Relaxed structures: P21/m HfSe3(001) on Pnma CaMnO3(001)

2 cells of HfSe3(001) on 1 of CaMnO3(001), with [100] along [100]; the film is strained by −0.5% and −1.8% in the plane and +1.2% along its normal. The learned potential PET-MAD placed the film on the substrate, for up to three pairs of terminations. DFT then relaxed up to 6 Å on each side of the interface, with the rest of the substrate held and the rest of the film rigid, and the same atoms of each slab alone.

The interface (18 Ca, 12 Hf, 18 Mn, 54 O and 36 Se atoms), relaxed in r2SCAN+rVV10:
138
Lattice="5.2808 0 0 0 7.4096 0 0 0 64" pbc="T T F"
O 1.49 0.098 6.616
O 1.49 3.605 6.616
Ca 2.618 5.559 7.185
O 5.051 5.556 7.159
Ca 2.661 1.854 7.479
Mn 0.128 3.765 7.708
Mn 0.128 7.349 7.707
O 5.01 1.853 7.803
O 3.71 3.954 8.623
O 3.711 7.16 8.624
O 1.038 3.953 9.264
O 1.036 7.162 9.264
O 2.523 1.852 9.837
Mn 2.628 3.712 10.216
Mn 2.628 7.403 10.215
Ca 0.145 1.852 10.251
Ca 5.034 5.558 10.254
O 2.716 5.558 10.598
O 4.136 0.265 11.336
O 4.136 3.439 11.336
O 1.516 0.255 11.77
O 1.517 3.449 11.77
O 0.052 5.557 12.512
Ca 2.849 1.852 12.825
Mn 0 0 12.864
Mn 0 3.705 12.864
Ca 2.431 5.557 12.902
O 5.229 1.852 13.216
O 3.751 3.966 13.962
O 3.751 7.148 13.962
O 1.11 3.966 14.387
O 1.11 7.148 14.387
O 2.588 1.852 15.133
Ca 5.072 5.557 15.447
Mn 2.64 0 15.485
Ca 0.209 1.852 15.524
Mn 2.64 3.705 15.485
O 2.692 5.557 15.837
O 4.17 0.262 16.584
O 4.17 3.443 16.584
O 1.53 0.262 17.008
O 1.53 3.443 17.008
O 0.052 5.557 17.755
Mn 0 0 18.107
Ca 2.849 1.852 18.068
Mn 0 3.705 18.107
Ca 2.431 5.557 18.145
O 5.229 1.852 18.459
O 3.751 3.966 19.205
O 3.751 7.148 19.205
O 1.11 3.966 19.63
O 1.11 7.148 19.63
O 2.588 1.852 20.377
Mn 2.64 0 20.729
Mn 2.64 3.705 20.729
Ca 5.072 5.557 20.69
Ca 0.209 1.852 20.767
O 2.692 5.557 21.081
O 4.17 0.262 21.827
O 4.17 3.443 21.827
O 1.53 0.262 22.252
O 1.53 3.443 22.252
O 0.052 5.557 22.998
Ca 2.849 1.852 23.312
Mn 0 0 23.35
Mn 0 3.705 23.35
Ca 2.431 5.557 23.389
O 5.229 1.852 23.702
O 3.758 3.961 24.429
O 3.758 7.153 24.429
O 1.126 3.962 24.885
O 1.126 7.153 24.885
O 2.602 1.853 25.641
Ca 5.108 5.557 25.924
Mn 2.63 0.002 25.982
Ca 0.273 1.852 25.993
Mn 2.63 3.703 25.981
O 2.739 5.557 26.31
O 4.268 0.212 26.94
O 4.267 3.493 26.94
O 1.613 0.195 27.535
O 1.613 3.51 27.537
O 0.113 5.557 28.385
Mn 5.092 0.021 28.496
Mn 5.092 3.684 28.496
Ca 2.529 5.557 28.6
O 0.058 1.852 28.828
Ca 2.692 1.852 28.785
O 3.731 7.305 29.55
O 3.732 3.81 29.55
Se 1.849 1.834 31.946
Se 1.815 5.539 31.897
Se 4.765 1.853 32.158
Se 4.737 5.557 32.185
Hf 0.718 3.701 33.669
Hf 0.718 7.4 33.67
Se 3.357 3.697 34.682
Se 3.357 7.402 34.682
Se 0.727 1.844 35.653
Se 0.73 5.549 35.654
Hf 3.364 1.843 36.66
Hf 3.364 5.548 36.66
Se 4.537 0.079 38.293
Se 2.185 3.617 38.291
Se 4.537 3.784 38.293
Se 2.185 7.322 38.291
Se 3.609 1.747 41.584
Se 0.674 1.945 41.57
Se 3.609 5.452 41.584
Se 0.674 5.65 41.57
Hf 4.787 3.699 43.216
Hf 4.787 7.404 43.216
Se 2.15 3.699 44.211
Se 2.15 7.403 44.211
Se 4.793 1.845 45.189
Se 4.793 5.55 45.189
Hf 2.155 1.843 46.187
Hf 2.155 5.548 46.187
Se 3.329 0.079 47.82
Se 0.976 3.617 47.818
Se 3.329 3.784 47.82
Se 0.976 7.322 47.818
Se 2.4 1.747 51.111
Se 4.746 1.945 51.096
Se 2.4 5.452 51.111
Se 4.746 5.65 51.096
Hf 3.578 3.699 52.743
Hf 3.578 7.404 52.743
Se 0.938 3.701 53.743
Se 0.938 7.406 53.743
Se 3.579 1.846 54.713
Se 3.579 5.551 54.713
Hf 0.936 1.849 55.727
Hf 0.936 5.553 55.727
Se 5.035 0.008 57.342
Se 2.118 3.691 57.337
Se 5.035 3.713 57.342
Se 2.118 7.395 57.337

The strained slab of P21/m HfSe3(001) alone (12 Hf and 36 Se atoms), relaxed in r2SCAN+rVV10:
48
Lattice="5.2808 0 0 0 7.4096 0 0 0 38.4" pbc="T T F"
Se 1.931 1.832 6.554
Se 4.846 1.858 6.553
Se 1.932 5.536 6.554
Se 4.846 5.562 6.553
Hf 0.749 3.697 8.179
Hf 0.749 7.402 8.179
Se 3.389 3.696 9.183
Se 3.389 7.401 9.183
Se 0.75 1.845 10.156
Se 0.75 5.549 10.156
Hf 3.391 1.842 11.159
Hf 3.391 5.547 11.159
Se 4.564 0.078 12.792
Se 2.211 3.617 12.789
Se 4.564 3.783 12.792
Se 2.211 7.321 12.789
Se 3.636 1.746 16.082
Se 0.701 1.945 16.068
Se 3.636 5.451 16.082
Se 0.701 5.649 16.068
Hf 4.814 3.698 17.714
Hf 4.814 7.403 17.714
Se 2.176 3.698 18.709
Se 2.176 7.403 18.709
Se 4.82 1.844 19.687
Se 4.82 5.549 19.687
Hf 2.182 1.842 20.685
Hf 2.182 5.547 20.685
Se 3.355 0.078 22.318
Se 1.002 3.617 22.316
Se 3.355 3.783 22.318
Se 1.002 7.321 22.316
Se 2.427 1.746 25.609
Se 4.773 1.945 25.595
Se 2.427 5.451 25.609
Se 4.773 5.649 25.595
Hf 3.605 3.698 27.241
Hf 3.605 7.403 27.241
Se 0.964 3.7 28.241
Se 0.964 7.405 28.241
Se 3.605 1.845 29.211
Se 3.605 5.55 29.211
Hf 0.962 1.848 30.225
Hf 0.962 5.552 30.225
Se 5.061 0.007 31.84
Se 2.144 3.69 31.835
Se 5.061 3.712 31.84
Se 2.144 7.395 31.835
